Relaxed surfaces of Ca4Pd3C12 (P-3m1)

Miller indices refer to the conventional cell with roughly a = 4.3 Å, c = 16.3 Å. A slab's termination, or an adsorbate's site, needn't be the most stable one. Unless it was free, the lattice is the bulk crystal's, which may come from another functional.

A (0001) slab (12 C, 4 Ca and 3 Pd atoms), relaxed in r2SCAN with the first 9 atoms held:
19
Lattice="4.312 0 0 -2.156 3.7343 0 0 0 28.9676" pbc="T T F"
C 1.438 0 12.955
C 2.874 0 12.955
C -0.719 1.245 12.955
C 0.719 1.245 12.955
C -1.437 2.489 12.955
C 1.437 2.489 12.955
Ca 0 0 15.362
Pd 2.156 1.245 17.203
Pd 0 2.49 17.21
Ca 2.156 1.245 7.605
Pd 0 0 8.974
Ca 0 2.49 10.555
Ca 0 0 19.017
C 1.437 0 21.491
C 2.875 0 21.491
C -0.718 1.244 21.491
C 0.718 1.244 21.491
C -1.438 2.49 21.491
C 1.438 2.49 21.491

A (0001) slab (12 C, 4 Ca and 3 Pd atoms), relaxed in r2SCAN with the first 8 atoms held:
19
Lattice="4.312 0 0 -2.156 3.7343 0 0 0 28.9538" pbc="T T F"
Pd 0 0 11.429
Ca 0 2.49 12.955
C 1.438 0 15.348
C 2.874 0 15.348
C -0.719 1.245 15.348
C 0.719 1.245 15.348
C -1.437 2.489 15.348
C 1.437 2.489 15.348
C 1.438 0.001 7.469
C 2.874 0.001 7.469
C 0.72 1.245 7.469
C 3.592 1.245 7.469
C 1.438 2.488 7.469
C 2.874 2.488 7.469
Ca 2.156 1.245 9.934
Ca 0 0 17.731
Pd 2.156 1.245 19.612
Pd 0 2.49 19.619
Ca 0 0 21.314

A (01-15) slab (60 C, 20 Ca and 15 Pd atoms), relaxed in r2SCAN with the first 35 atoms held:
95
Lattice="4.312 0 0 -2.156 24.8117 0 0 0 27.156" pbc="T T F"
C 1.437 0.708 11.449
C 2.875 0.708 11.449
Ca 0 17.25 11.448
Pd 0 7.252 11.531
C 1.438 13.8 11.608
C 2.874 13.8 11.608
C 0.719 1.644 12.268
C 3.593 1.644 12.268
C -0.719 14.737 12.429
C 0.719 14.737 12.429
C 1.438 2.581 13.088
C 2.874 2.581 13.088
Pd 0 9.13 13.165
C 1.437 15.674 13.248
C 2.875 15.674 13.248
Ca 2.156 23.944 13.249
Ca 0 12.216 13.419
Pd 0 22.002 13.578
Ca 2.156 6.976 13.737
C 0.719 3.518 13.908
C 3.593 3.518 13.908
Ca 2.156 20.06 13.907
Pd 2.156 10.062 13.991
C -0.718 16.61 14.068
C 0.718 16.61 14.068
C 1.437 4.454 14.727
C 2.875 4.454 14.727
C -1.437 17.548 14.888
C 1.437 17.548 14.888
C 0.718 5.391 15.548
C 3.594 5.391 15.548
Pd 2.156 11.94 15.625
Ca 2.156 1.942 15.708
C -0.719 18.484 15.707
C 0.719 18.484 15.707
Pd 0 3.125 8.226
C -0.674 8.875 8.173
C 0.674 8.875 8.173
Ca 2.156 19.491 8.269
C 1.437 10.054 8.409
C 2.875 10.054 8.409
Ca 0 6.516 8.468
C -0.703 21.494 8.518
C 0.703 21.494 8.518
Ca 2.156 1.355 8.828
Pd 0 16.847 8.756
C -0.719 11.119 9.045
C 0.719 11.119 9.045
Pd 2.156 4.274 9.057
C -1.424 22.61 9.069
C 1.424 22.61 9.069
Ca 2.156 14.989 9.222
C 1.442 12.086 9.82
C 2.87 12.086 9.82
C -0.724 23.604 9.828
C 0.724 23.604 9.828
C -1.438 24.573 10.635
C 1.438 24.573 10.635
Ca 2.156 9.134 10.737
C -0.715 12.965 10.69
C 0.715 12.965 10.69
Pd 2.156 6.163 10.761
Ca 0 21.051 10.935
Ca 0 4.043 11.129
Pd 2.156 19.07 11.136
Pd 0 0.122 16.02
Ca 2.156 15.149 16.027
Ca 0 22.953 16.221
Ca 0 10.058 16.418
Pd 0 13.028 16.395
C 1.441 6.227 16.466
C 2.871 6.227 16.466
C -1.438 19.43 16.52
C 1.438 19.43 16.52
C 0.714 7.105 17.336
C 3.598 7.105 17.336
C -0.724 20.399 17.328
C 0.724 20.399 17.328
Ca 0 4.203 17.934
C 1.437 8.073 18.111
C 2.875 8.073 18.111
Pd 0 14.917 18.099
C -1.424 21.394 18.087
C 1.424 21.394 18.087
Ca 0 17.837 18.328
Pd 2.156 2.344 18.4
C -0.703 22.509 18.638
C 0.703 22.509 18.638
C -0.719 9.137 18.747
C 0.719 9.137 18.747
Ca 2.156 12.675 18.688
Pd 2.156 16.066 18.93
Ca 2.156 24.513 18.887
C 1.482 10.317 18.983
C 2.83 10.317 18.983

A (01-11) slab (36 C, 12 Ca and 9 Pd atoms), relaxed in r2SCAN:
57
Lattice="4.312 0 0 -2.156 16.7614 0 0 0 27.8358" pbc="T T F"
C 1.49 11.499 7.652
C 2.822 11.499 7.652
Ca 0 9.506 7.906
C -0.716 12.11 8.692
C 0.716 12.11 8.692
Pd 2.156 8.124 9.419
Ca 0 14.709 9.397
C -1.438 12.467 9.895
C 1.438 12.467 9.895
Pd 2.156 16.35 10.258
Ca 2.156 1.583 10.827
Pd 0 8.444 10.789
C 0.672 3.533 11.002
C 3.64 3.533 11.002
C -0.715 12.725 11.113
C 0.715 12.725 11.113
Ca 2.156 10.328 11.539
C 1.438 4.239 11.984
C 2.874 4.239 11.984
Ca 2.156 6.973 12.276
C -1.444 13.043 12.309
C 1.444 13.043 12.309
C 0.719 4.718 13.139
C 3.593 4.718 13.139
Ca 2.156 15.787 13.067
Pd 0 9.005 13.294
C -0.715 13.375 13.498
C 0.715 13.375 13.498
Pd 2.156 0.832 13.918
C 1.441 5.051 14.338
C 2.871 5.051 14.338
Pd 2.156 9.42 14.542
C -1.437 13.708 14.696
C 1.437 13.708 14.696
Ca 0 2.638 14.769
C 0.712 5.382 15.527
C 3.6 5.382 15.527
Ca 0 11.452 15.56
C -0.718 14.187 15.852
C 0.718 14.187 15.852
Ca 0 8.098 16.297
C 1.441 5.701 16.723
C 2.871 5.701 16.723
C -1.484 14.892 16.834
C 1.484 14.892 16.834
Ca 2.156 0.081 17.009
Pd 2.156 9.981 17.047
Pd 0 2.076 17.578
C -0.718 5.958 17.941
C 0.718 5.958 17.941
Ca 2.156 3.717 18.439
Pd 0 10.301 18.417
C 1.44 6.315 19.144
C 2.872 6.315 19.144
Ca 2.156 8.919 19.929
C -0.666 6.926 20.184
C 0.666 6.926 20.184

A (01-11) slab (60 C, 20 Ca and 15 Pd atoms), relaxed in r2SCAN:
95
Lattice="4.312 0 0 -2.156 16.7614 0 0 0 35.1167" pbc="T T F"
C 1.489 11.514 7.7
C 2.823 11.514 7.7
Ca 0 9.526 7.861
C -0.716 12.107 8.753
C 0.716 12.107 8.753
Pd 2.156 8.08 9.335
Ca 0 14.694 9.403
C -1.438 12.477 9.953
C 1.438 12.477 9.953
Pd 2.156 16.367 10.199
Pd 0 8.401 10.696
Ca 2.156 1.593 10.79
C 0.669 3.549 10.917
C 3.643 3.549 10.917
C -0.717 12.75 11.169
C 0.717 12.75 11.169
Ca 2.156 10.295 11.456
C 1.439 4.181 11.949
C 2.873 4.181 11.949
Ca 2.156 6.857 12.155
C -1.441 13.067 12.367
C 1.441 13.067 12.367
Ca 2.156 15.719 12.994
C 0.719 4.613 13.123
C 3.593 4.613 13.123
Pd 0 8.888 13.207
C -0.719 13.394 13.563
C 0.719 13.394 13.563
Pd 2.156 0.743 13.843
C 1.44 4.919 14.329
C 2.872 4.919 14.329
Pd 2.156 9.24 14.465
Ca 0 2.515 14.762
C -1.438 13.692 14.768
C 1.438 13.692 14.768
Ca 0 11.306 15.241
C 0.715 5.208 15.53
C 3.597 5.208 15.53
C -0.718 13.999 15.971
C 0.718 13.999 15.971
Ca 0 7.838 16.121
Ca 0 16.655 16.649
C 1.439 5.502 16.737
C 2.873 5.502 16.737
Pd 2.156 9.894 16.917
C -1.438 14.298 17.173
C 1.438 14.298 17.173
Pd 0 1.664 17.558
C -0.718 5.791 17.943
C 0.718 5.791 17.943
Pd 0 10.195 18.199
C -0.717 14.587 18.379
C 0.717 14.587 18.379
Ca 2.156 3.434 18.468
Ca 2.156 12.252 18.996
C 1.438 6.091 19.146
C 2.874 6.091 19.146
C -1.441 14.881 19.586
C 1.441 14.881 19.586
Ca 2.156 8.783 19.875
C -0.718 6.397 20.349
C 0.718 6.397 20.349
Ca 0 0.813 20.355
Pd 0 10.849 20.651
C -0.716 15.17 20.787
C 0.716 15.17 20.787
Pd 2.156 2.585 21.273
C 1.437 6.696 21.554
C 2.875 6.696 21.554
Pd 2.156 11.201 21.909
C -1.437 15.476 21.994
C 1.437 15.476 21.994
Ca 0 4.37 22.123
C -0.715 7.022 22.75
C 0.715 7.022 22.75
Ca 0 13.233 22.962
C -0.717 15.908 23.168
C 0.717 15.908 23.168
Ca 0 9.795 23.661
C 1.439 7.34 23.947
C 2.873 7.34 23.947
C -1.487 16.54 24.199
C 1.487 16.54 24.199
Ca 2.156 1.735 24.327
Pd 2.156 11.688 24.42
Pd 0 3.722 24.918
C -0.718 7.612 25.164
C 0.718 7.612 25.164
Ca 2.156 5.395 25.714
Pd 0 12.01 25.782
C 1.44 7.982 26.363
C 2.872 7.982 26.363
Ca 2.156 10.563 27.256
C -0.667 8.575 27.417
C 0.667 8.575 27.417

A (11-21) slab (60 C, 20 Ca and 15 Pd atoms), relaxed in r2SCAN with the first 34 atoms held:
95
Lattice="7.4686 0 0 3.7343 16.4818 0 0 0 25.7926" pbc="T T F"
Ca 3.734 5.425 11.388
C 4.979 11.562 11.472
C 7.469 11.562 11.473
C 9.958 11.562 11.472
Pd 6.224 7.258 11.629
Pd 8.713 7.25 11.628
C 2.489 2.945 11.786
C 4.979 2.945 11.785
C 7.468 2.945 11.785
Ca 3.734 9.083 11.87
C 1.245 2.851 12.498
C 3.734 2.851 12.498
C 6.224 2.851 12.497
Ca 8.713 13.84 12.498
Pd 3.734 15.354 12.698
Ca 2.49 0.385 12.897
C 4.979 11.374 12.898
C 7.469 11.374 12.897
C 9.958 11.374 12.898
Ca 7.469 5.143 13.525
C 3.734 11.28 13.61
C 6.223 11.28 13.61
C 8.714 11.28 13.61
Pd 2.49 6.975 13.767
Pd 4.979 6.968 13.766
C 1.245 2.663 13.923
C 3.734 2.663 13.922
C 6.224 2.663 13.923
Ca 7.469 8.801 14.008
C 2.489 2.569 14.635
C 4.979 2.569 14.635
C 7.468 2.569 14.636
Ca 4.979 13.558 14.635
Pd 7.469 15.072 14.835
Ca 6.231 6.73 7.33
Ca 8.767 14.459 7.87
C 4.98 4.901 8.049
C 7.457 4.851 7.995
Pd 7.184 0.291 8.211
C 2.474 5.168 8.33
C 6.22 4.349 8.527
C 1.215 4.478 8.588
C 3.74 4.498 8.602
Ca 2.336 1.406 8.7
C 4.986 12.47 8.743
C 7.472 12.697 8.857
C 9.988 12.711 8.884
Pd 2.246 6.942 9.201
C 3.748 12.195 9.408
C 6.227 12.214 9.401
C 8.723 12.344 9.48
Ca 4.731 14.63 9.509
Pd 4.729 7.74 9.554
C 3.723 3.53 9.704
C 1.233 3.609 9.754
C 6.221 3.594 9.758
Ca 7.372 9.353 9.904
Pd 7.363 15.774 10.321
C 2.475 3.315 10.4
C 4.98 3.269 10.38
C 7.46 3.32 10.403
Ca 6.097 0.737 10.704
C 3.737 11.708 10.783
C 6.228 11.708 10.779
C 8.714 11.706 10.784
C 3.739 11.082 15.033
C 6.216 11.097 15.029
C 8.721 11.066 15.025
Ca 6.235 0.02 15.36
C 2.491 10.932 15.721
C 4.979 10.953 15.727
C 7.467 10.959 15.718
C 2.488 2.263 16.043
Ca 3.753 4.697 15.962
Pd 6.207 6.468 16.02
Pd 8.757 6.46 16.016
C 4.979 2.277 16.072
C 7.463 2.312 16.057
C 3.729 1.991 16.723
C 1.24 2.15 16.753
C 6.226 2.227 16.788
Ca 8.878 13.001 16.863
Pd 3.822 14.585 16.933
C 7.464 10.364 17.048
Ca 3.78 8.02 17.095
C 2.494 10.488 17.124
C 4.976 10.473 17.107
Ca 2.364 0.209 17.547
C 6.207 9.974 17.648
C 8.711 10.042 17.691
C 3.738 10.238 17.786
Ca 7.451 3.985 17.987
Pd 2.382 5.808 18.28
Pd 5.113 5.815 18.291
Ca 7.488 8.055 18.465
